Relaxed structures: P63mc MoN(10-11) on P63/mmc WB2(10-12)

2 cells of MoN(10-11) on 2 of WB2(10-12), with [1-210] along [1-210]; the film is strained by +4.9% and −1.0% in the plane and −1.2% along its normal. The learned potential PET-MAD placed the film on the substrate, for up to three pairs of terminations. DFT then relaxed up to 6 Å on each side of the interface, with the rest of the substrate held and the rest of the film rigid, and the same atoms of each slab alone.

The interface (80 B, 64 Mo, 64 N and 40 W atoms), relaxed in r2SCAN+rVV10:
248
Lattice="6.0117 0 0 0 14.8714 0 0 0 40.32" pbc="T T F"
W 3.004 12.552 7.035
W 6.01 12.552 7.035
B 1.503 14.205 7.072
B 4.509 14.205 7.072
B 0 14.77 7.503
B 3.006 14.77 7.503
B 1.503 3.631 7.659
B 4.508 3.631 7.659
W 0.002 5.317 7.823
W 3.008 5.317 7.823
B 1.504 7.039 7.834
B 4.51 7.039 7.834
B 0 10.489 7.897
B 3.006 10.489 7.897
B 1.502 11.232 8.111
B 4.508 11.232 8.111
W 1.505 1.434 8.259
W 4.511 1.434 8.259
B 0.001 3.16 8.3
B 3.007 3.16 8.3
B 0.001 7.454 8.523
B 3.007 7.454 8.523
W 1.506 9.157 8.992
W 4.511 9.157 8.992
W 1.502 13.333 9.292
W 4.507 13.333 9.292
B 0 0.204 9.504
B 3.006 0.204 9.504
B 3.005 4.426 9.876
B 6.011 4.426 9.876
W 1.503 6.189 10.096
W 4.509 6.189 10.096
B 1.503 11.259 10.08
B 4.509 11.259 10.08
B 1.503 0.523 10.329
B 4.508 0.523 10.329
B 0.001 7.949 10.306
B 3.006 7.949 10.306
W 3.005 2.32 10.619
W 6.011 2.32 10.619
B 3.005 12.156 10.623
B 6.011 12.156 10.623
B 1.502 4.088 10.871
B 4.508 4.088 10.871
B 1.504 8.265 11.142
B 4.509 8.265 11.142
W 0.001 10.061 11.4
W 3.006 10.061 11.4
W 0 14.218 11.721
W 3.006 14.218 11.721
B 1.503 1.136 11.962
B 4.509 1.136 11.962
B 1.503 5.311 12.254
B 4.509 5.311 12.254
W 0 7.079 12.52
W 3.006 7.079 12.52
B 0 12.136 12.482
B 3.006 12.136 12.482
B 0 1.44 12.775
B 3.006 1.44 12.775
B 1.503 8.875 12.775
B 4.509 8.875 12.775
W 1.503 3.236 13.03
W 4.509 3.236 13.03
B 1.503 13.051 13.067
B 4.509 13.051 13.067
B 0 5.004 13.295
B 3.006 5.004 13.295
B 0 9.177 13.576
B 3.006 9.175 13.577
W 1.5 10.965 13.825
W 4.509 10.965 13.827
W 1.502 0.275 14.187
W 4.507 0.272 14.177
B 3.003 2.08 14.413
B 6.01 2.076 14.418
B 3.01 6.202 14.685
B 6.011 6.203 14.682
W 1.504 7.973 14.923
W 4.51 7.975 14.928
B 1.501 13.039 14.907
B 4.508 13.039 14.907
B 0.001 9.753 15.22
B 3.006 9.758 15.216
B 1.502 2.381 15.28
B 4.505 2.378 15.275
B 3.005 13.923 15.447
W 3.009 4.137 15.506
W 6.009 4.138 15.512
B 6.008 13.923 15.451
B 1.506 5.91 15.686
B 4.511 5.908 15.704
B 1.502 10.078 16.013
B 4.509 10.071 16.017
W 0.002 11.834 16.231
W 3.001 11.835 16.224
W 3.004 1.199 16.628
W 6.01 1.2 16.63
B 1.503 2.936 17.033
B 4.505 2.946 17.024
B 1.506 7.154 17.075
B 4.516 7.156 17.108
W 0.004 8.908 17.315
W 3.003 8.895 17.307
B 2.998 13.902 17.279
B 6.008 13.9 17.289
B 1.503 10.587 17.744
B 4.509 10.585 17.733
B 1.49 14.778 17.724
B 4.501 14.781 17.738
B 3.019 3.228 17.922
B 6.009 3.239 17.877
W 1.492 5.076 17.91
W 4.551 5.089 17.942
B 0.021 6.81 17.968
B 3.007 6.811 17.952
B 3.004 10.948 18.526
B 0.002 10.972 18.519
W 1.51 12.711 18.501
W 4.494 12.676 18.493
Mo 3.023 0.048 19.525
Mo 5.907 0.019 19.551
Mo 4.465 2.953 19.866
N 1.492 4.962 19.897
Mo 1.941 2.934 19.989
N 4.497 5.085 19.961
Mo 1.458 10.08 20.071
Mo 4.556 10.076 20.087
Mo 0.098 6.482 20.186
Mo 2.874 6.505 20.15
N 1.53 13.48 20.256
N 4.451 13.523 20.251
N 1.441 1.1 20.458
N 4.541 8.017 20.457
N 1.546 8.127 20.557
N 4.532 1.121 20.69
N 3.021 10.81 21.516
N 0.021 10.885 21.524
N 0.056 3.346 21.643
N 3.069 3.448 21.661
Mo 1.391 4.991 21.936
Mo 3.182 8.658 21.917
Mo 5.941 8.7 21.874
Mo 2.867 1.224 22.035
Mo 4.71 4.928 22.023
Mo 4.412 12.428 21.98
Mo 0.099 1.127 22.107
Mo 1.587 12.421 22.054
N 3.045 6.491 22.333
N 0.021 6.608 22.449
N 0.027 13.914 22.397
N 3.072 14.052 22.496
N 4.505 1.659 23.448
N 1.555 9.134 23.42
N 4.562 9.25 23.524
N 1.5 1.846 23.585
Mo 0.196 10.781 23.749
Mo 2.891 10.791 23.743
Mo 5.838 3.318 23.797
Mo 4.387 7.068 23.82
Mo 1.466 14.583 23.772
Mo 3.164 3.284 23.872
Mo 1.629 6.952 23.917
Mo 4.669 14.429 23.881
N 1.534 4.791 24.084
N 4.549 12.246 24.074
N 4.529 4.953 24.212
N 1.542 12.408 24.192
N 3.042 0.086 25.283
N 0.036 7.522 25.283
N 0.053 0.183 25.37
N 3.059 7.619 25.37
Mo 4.458 1.754 25.56
Mo 1.452 9.19 25.56
Mo 0.212 5.386 25.665
Mo 2.886 5.44 25.665
Mo 3.218 12.822 25.665
Mo 5.892 12.876 25.665
Mo 1.65 1.653 25.757
Mo 4.656 9.089 25.757
N 0.052 3.22 25.956
N 3.052 3.32 26.043
N 3.058 10.655 25.956
N 0.046 10.756 26.043
N 4.545 5.822 27.08
N 1.539 13.258 27.08
N 1.537 6.057 27.263
N 4.543 13.493 27.263
Mo 1.457 3.901 27.425
Mo 4.463 11.336 27.425
Mo 0.21 0.06 27.538
Mo 2.872 0.063 27.478
Mo 3.216 7.495 27.538
Mo 5.878 7.499 27.478
Mo 4.645 3.673 27.593
Mo 1.639 11.108 27.593
N 4.564 1.52 27.738
N 1.558 8.955 27.738
N 1.554 1.744 27.915
N 4.559 9.179 27.915
N 3.071 4.272 28.94
N 0.065 11.708 28.94
N 0.065 4.399 29.038
N 3.071 11.834 29.038
Mo 4.489 5.967 29.23
Mo 1.483 13.403 29.23
Mo 3.246 2.143 29.287
Mo 5.939 2.211 29.27
Mo 1.728 5.9 29.349
Mo 0.24 9.579 29.287
Mo 2.933 9.647 29.27
Mo 4.734 13.335 29.349
N 0.077 0.096 29.731
N 0.078 7.425 29.665
N 3.083 7.531 29.731
N 3.084 14.861 29.665
N 1.569 2.565 30.773
N 4.575 10.001 30.773
N 4.57 2.693 30.888
N 1.564 10.128 30.888
Mo 0.145 4.168 31.207
Mo 2.962 4.188 31.153
Mo 3.151 11.604 31.207
Mo 5.967 11.623 31.153
Mo 4.537 0.48 31.344
Mo 1.531 7.916 31.344
Mo 1.596 0.437 31.366
Mo 4.602 7.872 31.366
N 1.575 5.819 31.507
N 4.571 5.756 31.455
N 1.565 13.192 31.455
N 4.58 13.255 31.507
N 0.067 1.035 32.763
N 3.075 1.063 32.763
Mo 1.557 2.789 32.84
N 0.069 8.499 32.763
N 3.072 8.47 32.763
Mo 4.563 10.224 32.84
Mo 4.63 2.804 32.877
Mo 0.051 6.359 32.856
Mo 3.11 6.361 32.859
Mo 1.624 10.24 32.877
Mo 0.105 13.796 32.859
Mo 3.057 13.794 32.856
N 3.103 4.136 33.272
N 0.083 4.178 33.321
N 0.097 11.572 33.272
N 3.089 11.614 33.321

The strained slab of P63mc MoN(10-11) alone (64 Mo and 64 N atoms), relaxed in r2SCAN+rVV10:
128
Lattice="6.0117 0 0 0 14.8714 0 0 0 26.88" pbc="T T F"
N 1.517 5.016 6.708
N 4.531 5.122 6.748
N 4.523 12.452 6.708
N 1.525 12.558 6.748
N 4.549 0.744 7.227
Mo 1.54 2.842 7.215
Mo 4.522 2.812 7.194
Mo 0.075 6.434 7.151
Mo 2.961 6.436 7.155
N 1.543 8.18 7.227
Mo 1.516 10.248 7.195
Mo 4.546 10.277 7.215
Mo 3.081 13.87 7.151
Mo 5.967 13.872 7.155
N 1.526 0.702 7.297
N 4.532 8.138 7.297
N 0.024 3.444 8.537
N 3.03 10.88 8.537
Mo 3.011 1.359 8.625
N 3.057 3.48 8.56
Mo 0.005 8.794 8.625
N 0.051 10.916 8.56
Mo 0.074 1.342 8.659
Mo 3.079 8.778 8.658
Mo 1.45 5.102 8.778
Mo 4.649 5.073 8.835
Mo 1.644 12.509 8.835
Mo 4.456 12.538 8.778
N 3.048 6.557 9.161
N 0.024 6.655 9.247
N 0.042 13.992 9.161
N 3.03 14.091 9.247
N 4.529 1.659 10.263
N 1.516 1.783 10.347
N 1.523 9.095 10.263
N 4.522 9.219 10.347
Mo 5.821 3.29 10.714
Mo 4.387 7.051 10.728
Mo 2.815 10.726 10.714
Mo 1.381 14.487 10.728
Mo 3.139 3.245 10.751
Mo 1.627 6.957 10.8
Mo 0.133 10.681 10.751
Mo 4.632 14.393 10.8
N 1.537 4.782 10.956
N 4.543 12.217 10.956
N 4.537 4.942 11.066
N 1.531 12.377 11.066
N 3.039 0.106 12.144
N 0.034 7.541 12.144
N 0.05 0.202 12.231
N 3.056 7.638 12.231
Mo 4.455 1.773 12.421
Mo 1.45 9.209 12.421
Mo 0.209 5.405 12.526
Mo 2.884 5.459 12.525
Mo 3.215 12.841 12.526
Mo 5.889 12.895 12.525
Mo 1.647 1.672 12.618
Mo 4.653 9.108 12.618
N 0.049 3.239 12.817
N 3.055 10.675 12.817
N 3.049 3.339 12.904
N 0.043 10.775 12.904
N 4.542 5.841 13.941
N 1.536 13.277 13.941
N 1.534 6.076 14.124
N 4.54 13.512 14.124
Mo 2.869 0.082 14.339
Mo 1.454 3.92 14.286
Mo 5.875 7.518 14.339
Mo 4.46 11.355 14.286
Mo 0.207 0.079 14.399
Mo 3.213 7.515 14.399
Mo 4.642 3.692 14.454
Mo 1.636 11.127 14.454
N 4.561 1.539 14.599
N 1.555 8.974 14.599
N 1.551 1.763 14.776
N 4.556 9.198 14.776
N 3.068 4.291 15.801
N 0.062 11.727 15.801
N 0.062 4.418 15.899
N 3.068 11.853 15.899
Mo 3.244 2.162 16.148
Mo 5.936 2.23 16.131
Mo 4.486 5.986 16.091
Mo 0.238 9.598 16.148
Mo 2.931 9.666 16.131
Mo 1.48 13.422 16.091
Mo 1.725 5.919 16.21
Mo 4.731 13.355 16.21
N 3.081 0.009 16.526
N 0.075 7.444 16.526
N 0.074 0.115 16.592
N 3.08 7.55 16.592
N 1.567 2.584 17.634
N 4.572 10.02 17.634
N 4.567 2.712 17.749
N 1.561 10.147 17.749
Mo 2.959 4.207 18.014
Mo 5.965 11.642 18.014
Mo 0.142 4.187 18.068
Mo 3.148 11.623 18.068
Mo 1.593 0.456 18.227
Mo 4.534 0.499 18.205
Mo 1.529 7.935 18.205
Mo 4.599 7.891 18.227
N 4.569 5.775 18.316
N 1.563 13.211 18.316
N 1.572 5.838 18.368
N 4.578 13.274 18.368
N 0.064 1.054 19.624
N 3.072 1.082 19.624
N 0.066 8.518 19.624
N 3.07 8.489 19.624
Mo 1.555 2.808 19.701
Mo 4.627 2.823 19.737
Mo 0.048 6.378 19.717
Mo 3.108 6.38 19.72
Mo 4.56 10.243 19.701
Mo 1.621 10.259 19.737
Mo 0.102 13.815 19.72
Mo 3.054 13.813 19.717
N 3.1 4.155 20.133
N 0.095 11.591 20.133
N 0.081 4.197 20.182
N 3.086 11.633 20.182
